Relaxed structures: P2/c ScNbO4(010) on R-3c TeO3(11-20)

3 cells of ScNbO4(010) on 2 of TeO3(11-20), with [001] along [1-10-1]; the film is strained by +3.5% and −3.4% in the plane and −0.2% along its normal. The learned potential PET-MAD placed the film on the substrate, for up to three pairs of terminations. DFT then relaxed up to 6 Å on each side of the interface, with the rest of the substrate held and the rest of the film rigid, and the same atoms of each slab alone.

The interface (24 Nb, 192 O, 24 Sc and 32 Te atoms), relaxed in r2SCAN+rVV10:
272
Lattice="5.1811 0 0 1.1581 14.192 0 0 0 56" pbc="T T F"
O 2.019 4.257 7.1
O 4.05 6.38 7.113
O 2.598 11.353 7.1
O 4.629 13.476 7.113
O 2.733 1.771 7.836
O 3.312 8.867 7.836
Te 2.809 3.589 8.558
Te 3.241 7.051 8.559
Te 3.388 10.685 8.558
Te 3.82 14.147 8.559
O 0.915 0.445 9.263
O 4.555 3.103 9.262
O 1.494 7.541 9.263
O 5.134 10.199 9.262
O 3.019 5.32 9.446
O 3.598 12.416 9.446
O 3.601 0.578 10.1
O 1.87 2.97 10.101
O 4.18 7.674 10.1
O 2.449 10.066 10.101
O 5.611 5.321 10.22
O 6.19 12.417 10.22
Te 5.442 3.556 10.956
Te 0.605 7.085 10.955
Te 6.021 10.652 10.956
Te 1.184 14.181 10.955
O 5.324 1.774 11.658
O 5.903 8.87 11.658
O 3.806 4.053 11.809
O 2.241 6.593 11.81
O 4.386 11.149 11.809
O 2.82 13.689 11.81
O 1.24 4.075 12.534
O 4.812 6.572 12.537
O 1.819 11.171 12.534
O 5.391 13.668 12.537
O 2.736 1.774 12.7
O 3.316 8.87 12.7
Te 2.591 0 13.426
Te 2.88 3.548 13.426
Te 3.17 7.096 13.426
Te 3.459 10.644 13.426
O 3.025 5.322 14.113
O 3.604 12.418 14.113
O 0.972 0.499 14.303
O 4.499 3.049 14.303
O 1.551 7.595 14.303
O 5.078 10.145 14.303
O 3.562 0.499 14.99
O 1.908 3.049 14.99
O 4.141 7.595 14.99
O 2.487 10.145 14.99
O 0.434 5.322 15.181
O 1.013 12.418 15.181
Te 0 0 15.867
Te 0.29 3.548 15.867
Te 0.579 7.096 15.867
Te 0.869 10.644 15.867
O 0.145 1.774 16.554
O 0.724 8.87 16.554
O 3.852 4.047 16.745
O 2.198 6.597 16.745
O 4.431 11.143 16.745
O 2.777 13.693 16.745
O 1.261 4.047 17.431
O 4.788 6.597 17.431
O 1.84 11.143 17.431
O 5.367 13.693 17.431
O 2.735 1.774 17.622
O 3.314 8.87 17.622
Te 2.591 0 18.309
Te 2.88 3.548 18.309
Te 3.17 7.096 18.309
Te 3.459 10.644 18.309
O 3.025 5.322 18.995
O 3.604 12.418 18.995
O 0.972 0.499 19.186
O 4.499 3.049 19.186
O 1.551 7.595 19.186
O 5.078 10.145 19.186
O 3.562 0.499 19.873
O 1.908 3.049 19.873
O 4.141 7.595 19.873
O 2.487 10.145 19.873
O 0.434 5.322 20.064
O 1.013 12.418 20.064
Te 0 0 20.751
Te 0.29 3.548 20.751
Te 0.579 7.096 20.751
Te 0.869 10.644 20.751
O 0.15 1.777 21.448
O 0.728 8.87 21.444
O 3.827 4.059 21.612
O 2.221 6.63 21.644
O 2.78 13.667 21.611
O 4.447 11.14 21.679
O 1.21 4.081 22.319
O 4.818 6.579 22.336
O 5.359 13.684 22.306
O 1.835 11.111 22.356
O 2.735 1.778 22.476
O 3.377 8.883 22.57
Te 2.575 0.004 23.183
Te 2.823 3.556 23.164
Te 3.226 7.098 23.238
Te 3.465 10.656 23.257
O 2.961 5.323 23.889
O 3.597 12.43 23.911
O 0.927 0.529 23.99
O 4.421 3.084 24.054
O 1.599 7.648 24.059
O 5.055 10.152 24.236
O 1.852 3.062 24.737
O 3.543 0.45 24.751
O 4.243 7.595 24.829
O 5.466 5.327 24.903
O 2.537 10.204 24.891
O 1.028 12.418 24.987
Te 0.03 0.015 25.611
Te 5.383 3.582 25.606
Te 0.738 7.045 25.648
Te 0.894 10.668 25.758
O 4.964 1.817 26.177
O 2.323 6.423 26.391
O 0.94 8.834 26.421
O 2.78 13.976 26.477
O 4.773 11.253 27.004
O 1.267 3.753 27.124
O 4.038 3.951 27.072
O 5.19 6.499 27.367
O 1.934 11.23 27.381
O 5.389 13.765 27.356
O 3.846 8.823 27.666
Sc 2.58 5.179 27.891
Sc 2.411 0.446 28.195
O 0.782 1.54 28.389
Nb 5.768 12.239 28.541
Nb 5.077 3.042 28.705
Nb 4.849 7.803 28.757
Sc 2.84 10.04 28.778
O 3.325 2.078 29.119
O 2.303 13.25 29.065
O 3.237 6.671 29.224
O 1.244 8.846 29.286
O 1.297 4.287 29.402
O 4.384 11.256 29.476
O 4.756 13.619 30.039
O 3.913 4.202 30.153
O 1.643 11.296 30.193
O 3.895 8.843 30.302
O 0.676 6.728 30.401
O 0.559 2.25 30.636
Nb 2.33 3.094 30.734
Nb 3.18 12.561 30.743
Nb 2.358 7.555 30.837
Sc 5.382 10.079 31.391
Sc 4.675 0.748 31.487
Sc 5.05 5.248 31.52
O 2.974 1.765 31.924
O 2.358 13.778 31.871
O 1.671 4.31 32.013
O 3.335 6.467 31.959
O 1.846 8.978 31.968
O 3.753 11.26 31.975
O 0.373 1.758 33.17
O 4.155 4.267 33.17
O 0.759 6.488 33.17
O 4.542 8.998 33.17
O 1.145 11.219 33.17
O 4.928 13.729 33.17
Sc 2.069 0.645 33.591
Sc 2.455 5.376 33.591
Sc 2.841 10.106 33.591
Nb 4.852 3.011 34.373
Nb 5.238 7.742 34.373
Nb 5.624 12.472 34.373
O 3.205 1.963 34.769
O 1.325 4.059 34.77
O 3.591 6.694 34.769
O 1.71 8.79 34.77
O 3.977 11.424 34.769
O 2.096 13.52 34.77
O 0.614 1.962 35.975
O 3.914 4.059 35.975
O 1 6.693 35.975
O 4.3 8.789 35.975
O 1.386 11.423 35.975
O 4.686 13.52 35.975
Nb 2.262 3.012 36.373
Nb 2.648 7.743 36.373
Nb 3.034 12.474 36.373
Sc 4.66 0.645 37.153
Sc 5.046 5.376 37.153
Sc 5.432 10.107 37.153
O 2.964 1.757 37.574
O 1.565 4.267 37.576
O 3.35 6.488 37.574
O 1.951 8.998 37.576
O 3.736 11.219 37.574
O 2.337 13.729 37.576
O 0.373 1.758 38.829
O 4.155 4.267 38.83
O 0.759 6.488 38.829
O 4.542 8.998 38.83
O 1.145 11.219 38.829
O 4.928 13.729 38.83
Sc 2.069 0.645 39.251
Sc 2.455 5.376 39.251
Sc 2.841 10.106 39.251
Nb 4.852 3.011 40.032
Nb 5.238 7.742 40.032
Nb 5.624 12.472 40.032
O 3.205 1.963 40.428
O 1.325 4.059 40.43
O 3.591 6.694 40.428
O 1.71 8.79 40.43
O 3.977 11.424 40.428
O 2.096 13.52 40.43
O 0.614 1.962 41.635
O 3.914 4.059 41.634
O 1 6.693 41.635
O 4.3 8.789 41.634
O 1.386 11.423 41.635
O 4.686 13.52 41.634
Nb 2.262 3.012 42.032
Nb 2.648 7.743 42.032
Nb 3.034 12.474 42.032
Sc 4.66 0.645 42.812
Sc 5.046 5.376 42.812
Sc 5.432 10.107 42.812
O 2.964 1.757 43.233
O 1.565 4.267 43.235
O 3.35 6.488 43.233
O 1.951 8.998 43.235
O 3.736 11.219 43.233
O 2.337 13.729 43.235
O 0.397 1.768 44.438
O 4.131 4.257 44.436
O 0.783 6.499 44.438
O 4.517 8.988 44.436
O 1.169 11.229 44.438
O 4.903 13.719 44.436
Sc 2.069 0.644 44.934
Sc 2.455 5.375 44.934
Sc 2.841 10.106 44.934
Nb 4.853 3.012 45.617
Nb 5.239 7.742 45.617
Nb 5.625 12.473 45.617
O 3.284 1.912 46.105
O 1.237 4.121 46.113
O 3.67 6.642 46.105
O 1.623 8.852 46.113
O 4.056 11.373 46.105
O 2.009 13.582 46.113
O 0.712 1.946 47.205
O 3.813 4.085 47.202
O 1.098 6.676 47.205
O 4.199 8.816 47.202
O 1.484 11.407 47.205
O 4.585 13.546 47.202
Nb 2.264 3.014 47.802
Nb 2.65 7.745 47.802
Nb 3.036 12.476 47.802
Sc 4.664 0.645 48.056
Sc 5.05 5.375 48.056
Sc 5.436 10.106 48.056
O 3.247 1.866 48.862
O 1.288 4.163 48.868
O 3.633 6.596 48.862
O 1.674 8.894 48.868
O 4.019 11.327 48.862
O 2.06 13.625 48.868

The strained slab of P2/c ScNbO4(010) alone (24 Nb, 96 O and 24 Sc atoms), relaxed in r2SCAN+rVV10:
144
Lattice="5.1811 0 0 1.1581 14.192 0 0 0 34.56" pbc="T T F"
O 0.659 1.86 6.623
O 3.894 4.158 6.619
O 1.047 6.59 6.623
O 4.283 8.888 6.618
O 1.431 11.321 6.622
O 4.666 13.619 6.618
Sc 2.085 0.641 7.421
Sc 2.472 5.372 7.424
Sc 2.858 10.103 7.418
Nb 4.866 3.009 7.682
Nb 5.255 7.74 7.682
Nb 5.638 12.47 7.681
O 3.307 1.944 8.279
O 1.237 4.079 8.281
O 3.696 6.675 8.279
O 1.628 8.81 8.28
O 4.079 11.405 8.278
O 2.01 13.541 8.28
O 0.7 1.905 9.38
O 3.841 4.12 9.374
O 1.09 6.636 9.378
O 4.231 8.85 9.375
O 1.472 11.367 9.379
O 4.614 13.581 9.374
Nb 2.273 3.01 9.858
Nb 2.662 7.741 9.858
Nb 3.045 12.471 9.858
Sc 4.671 0.643 10.549
Sc 5.058 5.375 10.548
Sc 5.444 10.105 10.549
O 2.997 1.764 11.04
O 1.553 4.257 11.041
O 3.383 6.495 11.04
O 1.94 8.988 11.04
O 3.768 11.225 11.039
O 2.325 13.718 11.04
O 0.384 1.756 12.248
O 4.167 4.265 12.249
O 0.77 6.486 12.248
O 4.553 8.996 12.249
O 1.156 11.217 12.248
O 4.939 13.726 12.249
Sc 2.08 0.643 12.67
Sc 2.466 5.374 12.67
Sc 2.852 10.104 12.67
Nb 4.863 3.009 13.451
Nb 5.25 7.74 13.451
Nb 5.636 12.47 13.451
O 3.216 1.961 13.848
O 1.336 4.057 13.849
O 3.602 6.691 13.848
O 1.722 8.787 13.849
O 3.988 11.422 13.848
O 2.108 13.518 13.849
O 0.625 1.96 15.054
O 3.925 4.057 15.053
O 1.011 6.691 15.054
O 4.311 8.787 15.053
O 1.397 11.421 15.054
O 4.697 13.518 15.053
Nb 2.273 3.01 15.451
Nb 2.659 7.741 15.451
Nb 3.045 12.472 15.451
Sc 4.671 0.643 16.231
Sc 5.057 5.374 16.231
Sc 5.443 10.105 16.231
O 2.975 1.755 16.653
O 1.576 4.265 16.654
O 3.361 6.486 16.653
O 1.962 8.996 16.654
O 3.747 11.216 16.653
O 2.348 13.726 16.654
O 0.384 1.756 17.908
O 4.167 4.265 17.908
O 0.77 6.486 17.908
O 4.553 8.996 17.908
O 1.156 11.217 17.908
O 4.939 13.726 17.908
Sc 2.08 0.643 18.329
Sc 2.466 5.374 18.329
Sc 2.852 10.104 18.329
Nb 4.863 3.009 19.11
Nb 5.25 7.74 19.11
Nb 5.636 12.47 19.11
O 3.216 1.961 19.507
O 1.336 4.057 19.508
O 3.602 6.691 19.507
O 1.722 8.787 19.508
O 3.988 11.422 19.507
O 2.108 13.518 19.508
O 0.625 1.96 20.713
O 3.925 4.057 20.713
O 1.011 6.691 20.713
O 4.311 8.787 20.713
O 1.397 11.421 20.713
O 4.697 13.518 20.713
Nb 2.273 3.01 21.111
Nb 2.659 7.741 21.111
Nb 3.045 12.472 21.111
Sc 4.671 0.643 21.891
Sc 5.057 5.374 21.891
Sc 5.443 10.105 21.891
O 2.975 1.755 22.312
O 1.576 4.265 22.314
O 3.361 6.486 22.312
O 1.962 8.996 22.314
O 3.747 11.216 22.312
O 2.348 13.726 22.314
O 0.408 1.766 23.516
O 4.142 4.255 23.515
O 0.794 6.497 23.516
O 4.528 8.986 23.515
O 1.18 11.227 23.516
O 4.914 13.716 23.515
Sc 2.08 0.642 24.013
Sc 2.466 5.373 24.013
Sc 2.852 10.104 24.013
Nb 4.864 3.01 24.695
Nb 5.25 7.74 24.695
Nb 5.636 12.471 24.695
O 3.295 1.91 25.184
O 1.248 4.119 25.191
O 3.681 6.64 25.184
O 1.634 8.85 25.191
O 4.067 11.371 25.184
O 2.02 13.58 25.191
O 0.723 1.944 26.284
O 3.824 4.083 26.281
O 1.109 6.674 26.284
O 4.21 8.813 26.281
O 1.495 11.405 26.284
O 4.596 13.544 26.281
Nb 2.275 3.012 26.881
Nb 2.661 7.743 26.881
Nb 3.047 12.473 26.881
Sc 4.675 0.643 27.135
Sc 5.061 5.373 27.135
Sc 5.447 10.104 27.135
O 3.258 1.864 27.94
O 1.299 4.161 27.946
O 3.644 6.594 27.94
O 1.685 8.892 27.946
O 4.03 11.325 27.94
O 2.071 13.623 27.946
